Relaxed structures from a DFT study of randomly placed C vacancies in WC (P-6m2); 11.8 per 100 lattice sites, or 24% of the C sites

They can include metastable forms, forms that only their symmetry keeps from distorting, and reference structures, such as a clean host or a free molecule. Many lattices were held, and may come from another functional. Learned potentials proposed many of the starting structures, and made any amorphous part.

A periodic cell (78 C and 102 W atoms), relaxed in PBEsol with the lattice free:
180
Lattice="8.6279 -0.005 -8.4992 5.7163 9.9472 5.6352 7.1374 -7.449 8.4412" pbc="T T T"
W 8.629 0.006 -5.682
W 10.017 2.56 -5.614
C 11.515 -3.315 -4.312
C 7.164 -0.825 -4.304
C 10.049 -0.822 -4.304
C 11.434 1.708 -4.264
C 8.605 1.732 -4.231
W 10.038 -2.491 -2.887
W 12.926 -2.473 -2.905
W 5.699 0.004 -2.922
W 8.59 -0.001 -2.869
W 11.473 -0.006 -2.922
W 12.923 2.466 -2.878
W 12.945 7.447 -2.877
W 7.197 2.521 -2.812
W 10.032 2.517 -2.777
W 11.42 4.855 -2.801
W 8.639 5.291 -2.288
C 4.227 -0.862 -1.607
C 11.487 -3.286 -1.466
C 7.111 -0.877 -1.474
C 10.034 -0.858 -1.488
C 5.741 1.628 -1.465
C 11.512 1.57 -1.484
C 14.357 1.597 -1.471
C 11.536 6.541 -1.497
C 14.389 6.628 -1.472
C 12.942 9.103 -1.465
C 8.537 -3.302 -1.446
C 14.354 -3.268 -1.431
C 8.616 1.616 -1.419
C 12.925 4.11 -1.434
C 7.227 4.092 -1.297
C 10.054 4.084 -1.213
W 10.056 7.375 -0.206
W 10.003 -2.506 -0.065
W 5.656 -0.068 -0.083
W 8.552 -0.052 -0.051
W 11.479 -0.075 -0.103
W 2.915 -0.043 -0.112
W 12.931 2.418 -0.115
W 14.354 4.961 -0.055
W 12.904 7.431 -0.068
W 15.815 7.465 -0.088
W 11.457 -4.969 -0.049
W 14.346 -4.929 -0.018
W 7.057 -2.544 -0.041
W 12.897 -2.463 -0.02
W 15.757 -2.462 0.028
W 0.032 0.019 0.011
W 14.346 0.002 0.006
W 10.125 2.337 0.022
W 7.161 2.4 -0.032
W 4.31 2.478 -0.045
W 15.786 2.457 -0.026
W 5.724 4.918 -0.016
W 11.54 4.886 0.09
W 8.652 4.666 0.441
C 9.948 9.198 1.21
C 9.994 -0.819 1.333
C 11.396 6.634 1.335
C 14.325 6.625 1.345
C 12.903 -5.784 1.357
C 15.786 -5.781 1.399
C 8.548 -3.361 1.382
C 11.462 -3.313 1.365
C 14.323 -3.262 1.448
C 17.201 -3.257 1.436
C 7.078 -0.881 1.364
C 1.515 -0.802 1.37
C 12.862 -0.783 1.38
C 15.713 -0.794 1.45
C 5.683 1.641 1.385
C 8.612 1.658 1.398
C 14.274 1.694 1.396
C 4.292 4.143 1.412
C 15.749 4.135 1.366
W 9.786 7.538 2.506
W 12.671 2.733 2.564
W 11.384 0.116 2.674
W 17.147 0.079 2.741
W 12.843 7.461 2.729
W 7.034 7.622 2.692
W 8.636 -5.041 2.83
W 11.454 -4.968 2.757
W 14.316 -4.945 2.78
W 4.343 -2.485 2.757
W 7.15 -2.533 2.792
W 10.01 -2.478 2.763
W 12.851 -2.42 2.753
W 5.704 0.025 2.783
W 8.542 -0.003 2.751
W 2.861 0.066 2.811
W 4.275 2.51 2.816
W 7.163 2.54 2.785
W 15.669 2.513 2.788
W 18.604 2.508 2.814
W 9.933 2.624 2.816
W 5.736 5.006 2.822
W 14.275 4.989 2.783
W 17.189 4.975 2.769
W 15.739 -2.403 2.936
W 14.214 0.056 2.871
W 11.304 5.179 2.936
W 8.575 5.26 3.101
C 10.046 -0.786 4.147
C 11.461 1.712 4.118
C 17.161 1.713 4.141
C 12.876 -5.761 4.173
C 5.738 -3.321 4.206
C 8.6 -3.304 4.195
C 11.51 -3.28 4.175
C 4.285 -0.833 4.171
C 5.746 1.64 4.195
C 8.567 1.632 4.196
C 20.058 1.685 4.177
C 4.241 4.195 4.227
C 12.83 4.185 4.182
C 15.715 4.17 4.163
C 18.621 4.177 4.189
C 5.704 6.667 4.18
C 7.165 9.165 4.17
C 15.616 -0.78 4.315
C 9.975 4.15 4.3
C 7.136 4.155 4.257
W 9.974 7.285 5.215
W 9.97 -7.314 5.478
W 10.064 -2.449 5.549
W 11.559 -0.003 5.531
W 17.305 0.002 5.463
W 12.929 2.454 5.524
W 11.443 -4.929 5.596
W 7.17 -2.486 5.638
W 13.005 -2.514 5.605
W 5.724 -0.024 5.62
W 8.594 -0.014 5.631
W 7.164 2.463 5.629
W 10.045 2.458 5.624
W 15.795 2.498 5.555
W 18.639 2.499 5.571
W 14.292 4.949 5.608
W 5.71 4.976 5.639
W 7.193 7.466 5.586
W 5.716 -4.944 5.651
W 8.555 -4.884 5.692
W 8.584 4.911 5.712
W 11.446 4.947 5.68
W 14.443 0.217 5.897
C 17.224 1.593 6.921
C 9.995 -5.752 7.019
C 11.448 -3.28 6.989
C 12.94 -0.887 7.011
C 10.055 -0.84 6.988
C 11.558 1.648 7
C 15.744 4.078 7.026
C 8.693 6.658 6.965
C 7.161 -5.714 7.089
C 7.144 -0.853 7.054
C 8.616 1.647 7.058
C 7.139 4.11 7.078
C 10.064 4.094 7.09
C 12.909 4.052 7.067
W 15.607 2.218 8.224
W 8.59 -0.019 8.427
W 11.505 -0.034 8.359
W 10.093 2.423 8.433
W 18.597 2.505 8.359
W 8.611 -4.961 8.534
W 9.992 -2.485 8.45
W 14.512 -0.391 8.493
W 12.984 2.382 8.527
W 11.492 4.92 8.496
W 8.605 4.952 8.465
C 10.026 -0.755 9.815
C 12.854 -0.846 9.813
C 10.027 4.079 9.864
C 12.915 4.1 9.882
W 11.432 0.098 11.187
W 10.018 -2.364 11.258
W 12.825 2.563 11.32

A periodic cell (78 C and 102 W atoms), relaxed in PBEsol with the lattice free:
180
Lattice="-5.7724 9.9855 -2.9649 -5.6966 -0.1167 11.2929 10.02 7.3474 5.5948" pbc="T T T"
C -4.323 9.139 -1.55
W -1.558 12.476 -0.265
W -2.9 4.913 -0.089
W -4.311 7.443 -0.125
W -1.456 7.45 -0.102
W -5.753 9.925 -0.147
W -2.904 9.915 -0.096
W -1.449 2.422 -0.032
C -7.169 9.012 1.248
C -2.857 11.589 1.248
C -1.439 4.108 1.331
C 1.433 4.124 1.345
C -2.882 6.602 1.314
C 0.034 6.646 1.329
C -4.308 9.062 1.304
C -1.389 9.121 1.324
C 0.04 1.616 1.369
W -1.261 12.435 2.48
W -4.284 12.402 2.637
W -4.285 7.426 2.715
W -1.444 7.454 2.712
W -5.728 9.891 2.686
W -2.849 9.965 2.719
W 4.263 12.367 2.691
W 2.789 14.787 2.698
W -1.418 2.442 2.792
W 1.453 2.437 2.798
W -2.868 4.944 2.762
W -0.017 4.95 2.758
W 2.834 4.976 2.754
W 1.433 7.466 2.772
W 4.307 7.542 2.765
W 0.027 9.915 2.771
W 2.871 9.917 2.799
W 1.483 12.49 2.892
C -1.452 14.077 3.918
C 2.821 16.464 4.014
C 4.3 4.118 4.106
C -5.704 6.576 4.136
C 2.865 6.618 4.142
C 5.731 6.636 4.146
C -7.157 9.024 4.072
C -4.238 9.077 4.138
C -5.695 11.556 4.081
C 0 11.582 4.143
C 4.269 13.969 4.11
C -2.861 1.566 4.206
C 0.022 1.605 4.218
C -4.279 4.062 4.203
C -1.451 4.109 4.196
C 1.425 4.093 4.175
C -0.04 6.605 4.161
C -1.453 9.084 4.171
C 1.413 9.095 4.195
C 4.355 9.145 4.186
C 2.884 11.565 4.231
W -1.598 12.391 5.269
W -0.044 14.818 5.342
W 2.703 14.759 5.388
W 5.78 4.909 5.459
W -7.175 7.381 5.508
W -8.614 9.857 5.481
W -5.72 9.892 5.514
W -4.267 12.38 5.509
W -4.298 2.355 5.588
W -1.409 2.401 5.618
W -2.888 4.84 5.646
W -5.732 4.906 5.559
W -0.001 4.911 5.595
W 2.87 4.927 5.564
W 7.172 7.309 5.571
W -4.283 7.396 5.561
W -1.457 7.388 5.604
W 1.425 7.414 5.584
W 4.299 7.414 5.576
W -2.839 9.915 5.625
W 2.86 9.891 5.601
W 5.743 9.852 5.627
W -0.034 9.952 5.6
W 4.225 12.414 5.645
W 1.366 12.395 5.699
C -1.457 13.969 6.773
C -5.735 6.548 6.946
C -10.063 9.023 6.885
C -7.181 9.04 6.921
C -5.692 11.557 6.921
C -2.847 1.558 7.014
C -1.43 4.039 7.036
C 1.481 4.054 7.016
C -2.886 6.529 6.995
C 5.723 6.511 6.952
C -0.004 6.567 6.995
C 2.884 6.57 7.006
C -1.419 9.031 7.008
C 4.291 9.034 7.002
C 7.173 8.962 6.973
C -4.309 9.055 6.964
C 1.369 9.061 7.012
C 2.796 11.524 7.042
C 5.703 11.499 6.965
W -1.567 12.133 7.922
W 0.034 14.67 8.173
W -7.173 7.37 8.349
W -8.617 9.873 8.313
W 2.885 14.686 8.262
W 1.407 17.205 8.252
W -4.273 2.353 8.427
W -1.403 2.384 8.435
W -5.717 4.881 8.377
W -2.846 4.895 8.434
W 0.035 4.884 8.433
W 2.89 4.913 8.414
W -1.435 7.338 8.411
W 7.174 7.288 8.396
W -4.333 7.367 8.363
W 1.43 7.373 8.394
W 4.327 7.391 8.411
W -2.879 9.789 8.443
W 2.829 9.802 8.394
W 5.759 9.799 8.375
W -5.75 9.877 8.351
W 1.264 12.146 8.442
W 4.284 12.234 8.415
W -4.298 12.366 8.374
W -2.754 14.712 8.443
W -0.042 9.803 8.506
C -0.027 16.315 9.636
C -5.784 11.535 9.742
C 1.382 13.875 9.687
C -5.743 1.508 9.829
C -4.306 4.035 9.804
C -1.401 4.068 9.836
C 5.738 6.42 9.788
C -8.588 6.479 9.772
C -5.736 6.499 9.786
C 0.012 6.521 9.844
C -7.193 9.035 9.76
C -4.369 8.992 9.811
C 2.834 11.39 9.806
C -2.878 11.513 9.765
C -4.302 14.022 9.805
C -2.838 1.543 9.851
C 1.525 4.057 9.885
C -1.483 8.953 9.878
C 1.425 8.965 9.861
W -1.467 12.268 11.141
W -0.068 14.706 11.084
W -4.278 2.363 11.222
W -1.394 2.394 11.221
W -5.711 4.85 11.225
W -2.859 4.879 11.213
W 0.052 4.874 11.246
W 4.254 7.11 11.22
W -4.279 7.343 11.175
W 1.5 7.294 11.228
W 2.875 9.745 11.222
W -2.966 9.821 11.215
W -5.793 9.887 11.167
W 1.408 12.241 11.176
W -4.374 12.332 11.218
W -1.512 7.28 11.257
W -0.05 9.704 11.308
W -2.992 14.889 11.33
C -1.497 13.905 12.544
C 1.411 13.915 12.515
C -1.46 4.055 12.611
C 0.002 6.566 12.644
C 4.312 8.864 12.583
C -0.047 11.422 12.561
C 2.886 11.424 12.573
C -2.968 11.461 12.635
C 1.421 8.934 12.653
W 1.441 12.238 13.921
W -0.021 14.707 13.941
W -1.457 17.185 13.901
W -0.035 4.894 14.01
W 4.291 7.191 13.984
W 2.925 9.76 14.008
W 1.461 7.329 14.066
W 0.12 9.894 14.114

A periodic cell (78 C and 102 W atoms), relaxed in PBEsol with the lattice free:
180
Lattice="-7.0686 7.4977 5.5922 -10.0521 -7.4501 -3.0581 1.6345 -7.3605 11.2843" pbc="T T T"
W -9.978 -7.311 -0.449
W -8.61 -5.026 -0.111
W -5.7 -4.972 -0.104
W -10.056 -2.558 -0.083
W -7.182 -2.512 -0.132
W -4.278 -2.481 -0.118
W -11.578 -5.1 0.224
C -8.663 -8.154 1.108
C -7.148 -5.786 1.274
C -8.554 -3.317 1.314
C -5.692 -3.279 1.293
C -2.789 -3.28 1.29
C -9.975 -0.859 1.342
C -4.284 -0.804 1.269
C -1.363 -0.779 1.253
C -11.43 -3.259 1.406
W -14.149 0.131 2.294
W -8.562 -9.839 2.494
W -10.006 -7.229 2.537
W -2.775 0.051 2.623
W -4.204 2.422 2.624
W -7.176 -7.44 2.676
W -5.678 -4.944 2.711
W -4.224 -2.451 2.697
W -7.074 -2.427 2.685
W -1.351 -2.404 2.689
W -12.683 -2.212 2.74
W -8.496 0.003 2.686
W -5.627 0.03 2.725
W -7.138 2.458 2.674
W -8.494 -4.916 2.77
W -11.278 -4.83 2.812
W -9.899 -2.438 2.758
W -11.32 0.044 2.791
C -15.538 -0.672 3.805
C -11.308 -8.189 3.938
C -12.804 -5.697 3.941
C -14.15 -3.158 3.932
C -9.854 -10.64 3.967
C -14.234 1.684 3.989
C -5.728 -8.278 4.139
C -4.227 -5.745 4.142
C -5.682 -3.275 4.104
C -2.744 -3.233 4.132
C 0.058 -3.209 4.144
C -7.047 -0.775 4.118
C -4.128 -0.754 4.1
C -11.298 1.701 4.142
C -5.581 1.781 4.09
C -9.895 4.166 4.071
C -9.92 -5.771 4.213
C -7.124 -5.777 4.153
C -11.299 -3.223 4.215
C -9.878 -0.79 4.174
W -14.239 -4.853 5.269
W -15.616 -2.35 5.289
W -14.165 0.058 5.368
W -8.494 -9.772 5.504
W -4.218 -7.395 5.535
W -5.679 -4.907 5.507
W -2.773 -4.909 5.545
W -7.093 -2.452 5.505
W -12.755 -2.425 5.526
W -4.185 -2.423 5.515
W -8.441 0.05 5.536
W -5.585 0.085 5.498
W -2.667 0.105 5.5
W -9.844 2.552 5.5
W -6.932 2.622 5.51
W -4.067 2.65 5.484
W -8.427 5.02 5.471
W -5.429 5.114 5.493
W -5.562 -9.884 5.564
W -10.063 -7.374 5.641
W -7.096 -7.405 5.593
W -11.435 -4.938 5.617
W -8.54 -4.939 5.626
W -9.875 -2.479 5.624
W -1.321 -2.396 5.587
W -11.289 0.063 5.563
C -8.367 -13.124 6.744
C -14.238 -3.264 6.771
C -9.917 -10.681 6.874
C -7.049 -10.68 6.881
C -5.624 -3.26 6.911
C -7.026 -0.795 6.909
C -4.158 -0.761 6.874
C -12.772 -0.747 6.899
C -11.296 1.735 6.915
C -8.401 1.743 6.89
C -5.547 1.766 6.873
C -6.949 4.274 6.877
C -8.577 -8.178 7.021
C -5.627 -8.187 6.966
C -2.753 -8.197 6.959
C -7.041 -5.73 6.981
C -1.296 -5.701 6.974
C -11.375 -3.285 7.042
C -2.726 -3.264 6.953
C -9.863 -0.789 6.958
C -10.044 -5.704 7.083
W -12.593 -7.374 7.863
W -14.042 -4.997 8.019
W -6.986 -12.358 8.232
W -9.871 -12.381 8.278
W -11.293 -9.803 8.287
W -8.494 -4.865 8.322
W -5.554 -4.915 8.327
W -12.903 -2.415 8.318
W -7.03 -2.426 8.349
W -4.151 -2.428 8.328
W -11.331 0.07 8.341
W -8.44 0.08 8.336
W -5.587 0.081 8.302
W -2.781 0.058 8.283
W -9.852 2.573 8.321
W -6.995 2.603 8.316
W -8.494 -9.886 8.36
W -5.602 -9.87 8.364
W -7.079 -7.379 8.389
W -4.174 -7.375 8.38
W -1.271 -7.362 8.36
W -2.674 -4.874 8.411
W 0.199 -4.866 8.411
W -9.943 -2.41 8.399
W -1.269 -2.397 8.395
W -9.915 -7.27 8.57
W -11.412 -4.813 8.715
C -8.461 -3.266 9.747
C -5.573 -3.262 9.735
C -6.995 -0.751 9.729
C -4.136 -0.764 9.69
C -5.559 1.74 9.711
C -8.405 1.772 9.744
C -9.909 -10.821 9.821
C -7.029 -10.772 9.751
C -4.118 -10.672 9.789
C -5.599 -8.217 9.773
C -2.694 -8.195 9.765
C -4.135 -5.716 9.758
C -1.222 -5.693 9.823
C -2.656 -3.197 9.803
C -9.89 -0.756 9.758
C -8.511 -8.229 9.853
W -12.525 -7.405 10.604
W -14.064 -4.7 10.856
W -1.209 -7.383 11.143
W -8.452 -4.951 11.104
W -6.988 -2.414 11.133
W -4.107 -2.4 11.143
W -5.528 0.096 11.109
W -7.025 -7.406 11.173
W -4.131 -7.382 11.165
W -5.54 -4.887 11.16
W -2.693 -4.87 11.162
W -9.846 -2.418 11.168
W -8.406 0.112 11.151
W -6.945 2.616 11.153
W -11.381 -10.067 11.291
W -9.977 -7.538 11.359
W -11.489 -5.082 11.412
C -13.943 -8.122 12.209
C -6.952 -5.733 12.524
C -8.396 -3.242 12.535
C -5.52 -3.242 12.547
C -6.937 -0.711 12.532
C -4.052 -0.717 12.453
C -5.435 1.81 12.518
C -9.791 -5.747 12.564
C -4.091 -5.737 12.559
C -11.242 -3.227 12.574
C -2.657 -3.233 12.639
W -15.406 -7.331 13.642
W -8.317 -4.853 13.928
W -6.922 -2.367 13.908
W -4.108 -2.349 13.947
W -5.425 0.15 13.912
W -11.13 -4.845 14.015
W -9.78 -2.363 13.957
C -6.839 -0.722 15.321
